Computed properties of Ti3VAl2N2 (P-6m2)

Ti3VAl2N2 was built from Ti3VAl2N2 (P3m1; itself a constructed crystal) by rearranging the Ti and V atoms into a pattern of space group P-6m2.

We optimised the atoms and lattice with plane-wave r2SCAN in VASP, keeping the symmetry. We then ran the hybrid HSE06 (VASP) on the result. For comparison we relaxed it with the machine-learned potential MACE-MPA-0.

Computing times, on virtual CPUs of a shared Intel Xeon server
Method | k-points | One run
r2SCAN (VASP) | 13×13×1 | not given
r2SCAN (GPAW) | 13×13×1 | 9.8 min on 8 CPUs
TASK (VASP) | 13×13×1 | not given
rSCAN (VASP) | 13×13×1 | not given
HSE06 (VASP) | 12×12×1 | not given
MACE-MPA-0 | n/a | under 1 s on 1 CPU
PBEsol+DMFT (w2dynamics) | 14×14×1 | not given
One run is the wall time to compute the 16-atom cell from scratch, at fixed geometry with those k-points, plus any analysis of its bands, orbitals and charges, which differs between methods. HSE06 (VASP) takes its exact exchange from every second k-point along each axis. DMFT's k-points and times are for primitive cells, which can have fewer atoms, and one run covers its bands and all the iterations of its loop.

HSE06 tends to make a metal's bands too wide and its moments too large, so a GGA is often nearer to measurement. The density of states is a broadened average over interpolated bands, and can be 20% or more from the value at the Fermi level itself. The k-mesh alone can make changes of about 3% in the density of states, so its trend here is hardly resolved.

The crystal is hexagonal (P-6m2). Its primitive cell in extended XYZ format, in Å:
16
Lattice="2.945 0 0 -1.4725 2.5505 0 0 0 27.0141" pbc="T T T"
N 1.473 0.85 5.737
N 1.473 0.85 19.225
N 1.473 0.85 12.413
N 1.473 0.85 25.902
Al 0 0 9.18
Al 0 0 22.458
Al 0 1.7 2.312
Al 0 1.7 15.819
Ti 0 0 0.066
Ti 0 0 13.58
Ti 0 0 4.559
Ti 0 0 18.059
Ti 0 1.7 6.925
Ti 0 1.7 24.714
V 0 1.7 20.335
V 0 1.7 11.304

Property | r2SCAN | HSE06 | MACE-MPA-0
Formation energy (eV/atom) | −1.200 | n/a | −1.078
Volume per atom (Å³) | 12.68 | n/a | 12.81
Bulk modulus (GPa) | n/a | n/a | 172
Density of states within 0.4 eV of E_F (states/eV per atom) | 0.48 | 0.37 | n/a

It has no band gap in r2SCAN, and the states at the Fermi level are mainly Ti d and V d. It has none in HSE06 either. Dynamical mean-field theory (PBEsol+DMFT in w2dynamics; U = 4.6 eV and J = 0.57 eV on Ti d; U = 5.8 eV and J = 0.64 eV on V d; a static U of 6 eV on N p) describes the paramagnet at 600 K. Such results depend on U and J, and some true Mott insulators stay metals. The paramagnet is a Fermi liquid. It has a mass enhancement of 1.3 and no large unscreened d moment.

At 0 K, MACE-MPA-0 finds no imaginary vibration in a supercell of 64 atoms. In r2SCAN another ordering, of space group P-3m1, lies 3 meV/atom lower.